Relaxed structures: CdSnPAs

In CdSnPAs, a fraction x of the Cd atoms was replaced by Zn. Every composition used one cell of 8 atoms with 2 of these sites, and the atoms and the lattice relaxed.

CdSnPAs (I212121), relaxed in HSE06:
{"group": "I2_12_12_1", "cell": {"a": 6.004, "b": 6.063, "c": 11.817}, "sites": [["As", "4a", 0.2494, 0, 0.25], ["Cd", "4c", 0, 0.25, 0.6165], ["P", "4b", 0.25, 0.4865, 0], ["Sn", "4c", 0, 0.25, 0.1232]]}

ZnCdSn2P2As2 (C2), relaxed in PBEsol:
{"group": "C2", "cell": {"a": 8.249, "b": 11.69, "c": 5.823, "beta": 134.63}, "sites": [["As", "4c", 0.2378, 0.5054, 0.9683], ["Cd", "2a", 0, 0.8653, 0], ["P", "4c", 0.2456, 0.7451, 0.5082], ["Sn", "2a", 0, 0.3735, 0], ["Sn", "2b", 0, 0.1255, 0.5], ["Zn", "2b", 0, 0.6348, 0.5]]}

ZnCdSn2P2As2 (C2), relaxed in HISS:
{"group": "C2", "cell": {"a": 8.269, "b": 11.645, "c": 5.84, "beta": 134.7}, "sites": [["As", "4c", 0.2386, 0.505, 0.9777], ["Cd", "2a", 0, 0.867, 0], ["P", "4c", 0.2491, 0.2454, 0.4875], ["Sn", "2a", 0, 0.3728, 0], ["Sn", "2b", 0, 0.1264, 0.5], ["Zn", "2b", 0, 0.6331, 0.5]]}

ZnSnPAs (I212121), relaxed in HISS:
{"group": "I2_12_12_1", "cell": {"a": 5.724, "b": 5.748, "c": 11.499}, "sites": [["As", "4a", 0.2261, 0, 0.75], ["P", "4b", 0.25, 0.4875, 0.5], ["Sn", "4c", 0, 0.25, 0.1233], ["Zn", "4c", 0, 0.25, 0.6171]]}
